Relaxed crystal structures

Cd(IO3)2 (Pca21), relaxed in r2SCAN:
{"group": "Pca2_1", "cell": {"a": 17.652, "b": 5.52, "c": 11.2}, "sites": [["Cd", "4a", 0.0594, 0.2204, 0], ["Cd", "4a", 0.1123, 0.7266, 0.2847], ["I", "4a", 0.0287, 0.7829, 0.7601], ["I", "4a", 0.1084, 0.3168, 0.5147], ["I", "4a", 0.1973, 0.7331, 0.0279], ["I", "4a", 0.2231, 0.2021, 0.7747], ["O", "4a", 0.0164, 0.9656, 0.3456], ["O", "4a", 0.0228, 0.4616, 0.4543], ["O", "4a", 0.0404, 0.9359, 0.6181], ["O", "4a", 0.0563, 0.3747, 0.2073], ["O", "4a", 0.1076, 0.4408, 0.6644], ["O", "4a", 0.1142, 0.8934, 0.0874], ["O", "4a", 0.1478, 0.0185, 0.8443], ["O", "4a", 0.1483, 0.4912, 0.948], ["O", "4a", 0.1731, 0.5318, 0.4423], ["O", "4a", 0.1966, 0.0358, 0.3345], ["O", "4a", 0.2118, 0.5794, 0.1693], ["O", "4a", 0.2196, 0.0808, 0.6234]]}

KIO3 (R3m), relaxed in r2SCAN:
{"group": "R3m", "cell": {"a": 6.24, "c": 7.948}, "sites": [["K", "3a", 0, 0, 0.52], ["I", "3a", 0, 0, 0.0243], ["O", "9b", 0.1484, 0.8516, 0.9163]]}

BiO(IO3) (Pca21), relaxed in r2SCAN:
{"group": "Pca2_1", "cell": {"a": 5.662, "b": 11.128, "c": 5.741}, "sites": [["Bi", "4a", 0.0205, 0.1092, 0], ["I", "4a", 0.497, 0.3663, -0.0261], ["O", "4a", 0.2633, 0.0024, 0.2317], ["O", "4a", 0.3782, 0.2198, 0.8794], ["O", "4a", 0.6522, 0.2965, 0.2188], ["O", "4a", 0.2459, 0.4313, 0.1287]]}

TaIO5 (Pma2), relaxed in r2SCAN:
{"group": "Pma2", "cell": {"a": 7.468, "b": 6.673, "c": 4.05}, "sites": [["Ta", "2a", 0, 0, 0], ["I", "2c", 0.25, 0.4771, 0.9038], ["O", "2a", 0, 0, 0.4452], ["O", "2c", 0.25, 0.9278, -0.0614], ["O", "4d", 0.0607, 0.2997, -0.0567], ["O", "2c", 0.25, 0.4873, 0.4624]]}

PaO2(IO3) (Pna21), relaxed in r2SCAN:
{"group": "Pna2_1", "cell": {"a": 13.947, "b": 6.091, "c": 5.543}, "sites": [["Pa", "4a", 0.0285, 0.2481, 0], ["I", "4a", 0.2133, 0.5152, 0.5011], ["O", "4a", 0.0078, 0.0105, 0.2283], ["O", "4a", 0.0461, 0.4853, 0.7455], ["O", "4a", 0.1718, 0.3212, 0.2754], ["O", "4a", 0.1413, 0.7471, 0.4083], ["O", "4a", 0.3222, 0.5986, 0.3474]]}

PaO2(IO3) (Pna21), relaxed in r2SCAN:
{"group": "Pna2_1", "cell": {"a": 13.727, "b": 6.505, "c": 4.311}, "sites": [["Pa", "4a", 0.0246, 0.2269, 0], ["I", "4a", 0.2128, 0.549, 0.5616], ["O", "4a", 0.0085, 0.1087, 0.4828], ["O", "4a", 0.0593, 0.4982, 0.7588], ["O", "4a", 0.1769, 0.3522, 0.2848], ["O", "4a", 0.1452, 0.7606, 0.3794], ["O", "4a", 0.3273, 0.5994, 0.347]]}

PaO2(IO3) (Pna21), relaxed in PBEsol:
{"group": "Pna2_1", "cell": {"a": 13.6, "b": 6.459, "c": 4.285}, "sites": [["Pa", "4a", 0.0243, 0.2261, 0], ["I", "4a", 0.2128, 0.5497, 0.5671], ["O", "4a", 0.0086, 0.11, 0.4858], ["O", "4a", 0.0607, 0.5029, 0.7538], ["O", "4a", 0.1785, 0.3499, 0.2811], ["O", "4a", 0.1456, 0.7642, 0.3743], ["O", "4a", 0.3295, 0.6011, 0.3461]]}

LiIO3 (P63), relaxed in r2SCAN:
{"group": "P6_3", "cell": {"a": 5.477, "c": 5.143}, "sites": [["Li", "2a", 0, 0, 0.073], ["I", "2b", "1/3", "2/3", 0.0006], ["O", "6c", 0.2446, 0.3404, 0.8348]]}

YO(IO3) (Pca21), relaxed in r2SCAN:
{"group": "Pca2_1", "cell": {"a": 5.61, "b": 10.916, "c": 5.536}, "sites": [["Y", "4a", 0.0146, 0.0987, 0], ["I", "4a", 0.4903, 0.3576, 1.0103], ["O", "4a", 0.2556, -0.0114, 0.2491], ["O", "4a", 0.368, 0.2143, 0.8926], ["O", "4a", 0.6294, 0.2803, 0.2721], ["O", "4a", 0.2408, 0.4314, 0.1656]]}

PaO2(IO3) (P212121), relaxed in r2SCAN:
{"group": "P2_12_12_1", "cell": {"a": 13.233, "b": 6.819, "c": 4.284}, "sites": [["Pa", "4a", 0.2827, 0.2144, 0.1562], ["I", "4a", 0.4563, 0.546, 0.7464], ["O", "4a", 0.2558, 0.1076, 0.6406], ["O", "4a", 0.3144, 0.4938, 0.9235], ["O", "4a", 0.4278, 0.3627, 0.4548], ["O", "4a", 0.3926, 0.7658, 0.5885], ["O", "4a", 0.5728, 0.62, 0.4929]]}

PaO2(IO3) (Pmn21), relaxed in r2SCAN:
{"group": "Pmn2_1", "cell": {"a": 8.113, "b": 7.224, "c": 8.379}, "sites": [["Pa", "4b", 0.2496, 0.01, 0], ["I", "2a", 0, 0.4544, 0.4734], ["I", "2a", 0, 0.4855, 0.9675], ["O", "2a", 0, 0.4181, 0.2627], ["O", "2a", 0, 0.5535, 0.7626], ["O", "2a", 0, 0.9121, 0.4878], ["O", "2a", 0, 0.9286, 1.0091], ["O", "4b", 0.1713, 0.3202, 0.9646], ["O", "4b", 0.1715, 0.301, 0.5255], ["O", "4b", 0.2464, 0.9782, 0.7506]]}

PaO2(IO3) (P21), relaxed in r2SCAN:
{"group": "P2_1", "cell": {"a": 7.223, "b": 4.254, "c": 6.564, "beta": 106.65}, "sites": [["Pa", "2a", 0.0473, 0, 0.2418], ["I", "2a", 0.4212, 0.5852, 0.6993], ["O", "2a", 0.0236, 0.4875, 0.1175], ["O", "2a", 0.1162, 0.7683, 0.5364], ["O", "2a", 0.3486, 0.3006, 0.4808], ["O", "2a", 0.2889, 0.3874, 0.8637], ["O", "2a", 0.6563, 0.385, 0.8105]]}
